Relaxed structures: P4/nmm LaCuOS(001) on Pnma Sb2Se3(100)

3 cells of LaCuOS(001) on 1 of Sb2Se3(100), with [100] along [010]; the film is strained by +0.7% and −2.2% in the plane and +0.8% along its normal. The learned potential PET-MAD placed the film on the substrate, for up to three pairs of terminations. DFT then relaxed up to 6 Å on each side of the interface, with the rest of the substrate held and the rest of the film rigid, and the same atoms of each slab alone.

The interface (18 Cu, 18 La, 18 O, 18 S, 16 Sb and 24 Se atoms), relaxed in r2SCAN+rVV10:
112
Lattice="3.9915 0 0 0 11.6356 0 0 0 64" pbc="T T F"
Se 0.994 2.22 7.266
Sb 2.986 0.526 8.138
Se 2.988 5.281 8.083
Sb 0.992 4.043 9.328
Se 0.998 10.084 9.262
Sb 2.988 7.879 10.244
Se 2.992 1.492 10.516
Se 0.994 6.416 11.347
Sb 0.993 11.212 11.59
Se 2.994 9.385 12.415
Se 0.998 3.567 13.37
Sb 2.994 5.378 14.149
Se 2.994 0.633 14.361
Se 0.998 7.304 15.251
Sb 0.998 1.996 15.531
Sb 2.994 9.64 16.25
Se 2.994 4.331 16.531
Se 0.998 11.002 17.421
Sb 0.998 6.258 17.633
Se 2.994 8.068 18.412
Se 0.998 2.251 19.366
Sb 2.994 0.44 20.146
Se 2.994 5.184 20.358
Se 0.998 10.149 21.247
Sb 0.998 3.822 21.528
Sb 2.994 7.814 22.247
Se 2.994 1.487 22.527
Se 0.998 6.451 23.417
Sb 0.998 11.196 23.629
Se 2.994 9.385 24.408
Se 1.068 3.654 25.358
Sb 3.083 5.484 26.152
Se 3.055 0.655 26.316
Se 1.064 7.343 27.301
Sb 1.059 2.01 27.465
Sb 3.066 9.714 28.383
Se 3.062 4.324 28.527
Se 1.067 11.229 29.46
Sb 1.066 6.087 29.657
Se 3.063 8.058 30.488
Cu 1.07 0.193 31.765
Cu 1.069 8.164 31.928
Cu 1.072 4.25 31.959
S 1.073 2.212 32.636
S 1.072 6.164 32.96
S 1.072 10.053 33.087
La 3.068 0.341 34.569
La 3.069 4.228 34.6
La 3.068 8.131 34.623
O 1.073 0.369 35.835
O 1.073 4.219 35.831
O 3.069 2.292 35.879
O 3.069 6.156 35.908
O 1.073 8.104 35.878
O 3.069 10.062 35.937
La 1.073 2.284 37.146
La 1.073 6.163 37.163
La 1.073 10.063 37.164
S 3.069 0.353 38.789
S 3.069 4.232 38.789
S 3.069 8.11 38.789
Cu 1.073 0.352 40.148
Cu 1.073 4.231 40.148
Cu 1.073 8.11 40.148
Cu 3.069 2.292 40.155
Cu 3.069 6.171 40.155
Cu 3.069 10.049 40.155
S 1.073 2.292 41.516
S 1.073 6.17 41.516
S 1.073 10.049 41.516
La 3.069 0.352 43.141
La 3.069 4.231 43.141
La 3.069 8.11 43.141
O 1.073 0.353 44.403
O 3.069 2.292 44.437
O 1.073 4.231 44.403
O 3.069 6.17 44.437
O 1.073 8.11 44.403
O 3.069 10.049 44.437
La 1.073 2.292 45.7
La 1.073 6.17 45.7
La 1.073 10.049 45.7
S 3.069 0.353 47.324
S 3.069 4.232 47.324
S 3.069 8.11 47.324
Cu 1.073 0.352 48.684
Cu 3.069 2.292 48.691
Cu 1.073 4.231 48.684
Cu 3.069 6.171 48.691
Cu 1.073 8.11 48.684
Cu 3.069 10.049 48.691
S 1.073 2.292 50.052
S 1.073 6.17 50.052
S 1.073 10.049 50.052
La 3.071 0.352 51.652
La 3.071 4.231 51.652
La 3.071 8.109 51.652
O 1.075 0.353 52.907
O 1.075 4.232 52.907
O 1.075 8.11 52.907
O 3.072 2.292 52.964
O 3.072 6.171 52.964
O 3.072 10.049 52.964
La 1.076 2.293 54.197
La 1.076 6.172 54.197
La 1.076 10.05 54.197
S 3.072 0.346 55.928
S 3.072 4.224 55.928
S 3.072 8.103 55.928
Cu 3.062 2.285 56.769
Cu 3.062 6.164 56.769
Cu 3.062 10.042 56.769

The strained slab of P4/nmm LaCuOS(001) alone (18 Cu, 18 La, 18 O and 18 S atoms), relaxed in r2SCAN+rVV10:
72
Lattice="3.9915 0 0 0 11.6356 0 0 0 38.4" pbc="T T F"
Cu 1.073 0.359 6.827
Cu 1.073 4.238 6.827
Cu 1.076 8.116 6.827
S 1.072 2.298 7.648
S 1.081 6.177 7.648
S 1.083 10.056 7.648
La 3.072 0.36 9.388
La 3.072 4.238 9.388
La 3.073 8.117 9.389
O 1.077 0.36 10.639
O 1.077 4.239 10.639
O 1.078 8.117 10.639
O 3.073 2.3 10.698
O 3.073 6.178 10.698
O 3.074 10.057 10.698
La 1.077 2.3 11.946
La 1.077 6.178 11.946
La 1.078 10.057 11.946
S 3.072 0.36 13.569
S 3.072 4.239 13.569
S 3.072 8.117 13.569
Cu 1.076 0.36 14.93
Cu 3.072 2.299 14.936
Cu 1.076 4.238 14.93
Cu 3.072 6.178 14.936
Cu 1.076 8.117 14.93
Cu 3.072 10.056 14.936
S 1.077 2.299 16.297
S 1.077 6.177 16.297
S 1.077 10.056 16.297
La 3.072 0.359 17.922
La 3.072 4.238 17.922
La 3.072 8.117 17.922
O 1.077 0.36 19.184
O 3.072 2.299 19.218
O 1.077 4.238 19.184
O 3.072 6.178 19.218
O 1.077 8.117 19.184
O 3.072 10.056 19.218
La 1.077 2.299 20.48
La 1.077 6.178 20.48
La 1.077 10.056 20.48
S 3.072 0.36 22.105
S 3.072 4.239 22.105
S 3.072 8.117 22.105
Cu 1.076 0.36 23.465
Cu 3.072 2.299 23.472
Cu 1.076 4.238 23.465
Cu 3.072 6.178 23.472
Cu 1.076 8.117 23.465
Cu 3.072 10.056 23.472
S 1.077 2.299 24.833
S 1.077 6.177 24.833
S 1.077 10.056 24.833
La 3.074 0.359 26.433
La 3.074 4.238 26.433
La 3.074 8.116 26.433
O 1.079 0.36 27.688
O 3.075 2.299 27.744
O 1.079 4.239 27.688
O 3.075 6.178 27.744
O 1.079 8.117 27.688
O 3.075 10.056 27.744
La 1.079 2.3 28.977
La 1.079 6.179 28.977
La 1.079 10.057 28.977
S 3.075 0.353 30.709
S 3.075 4.231 30.709
S 3.075 8.11 30.709
Cu 3.065 2.292 31.55
Cu 3.065 6.171 31.55
Cu 3.065 10.049 31.55
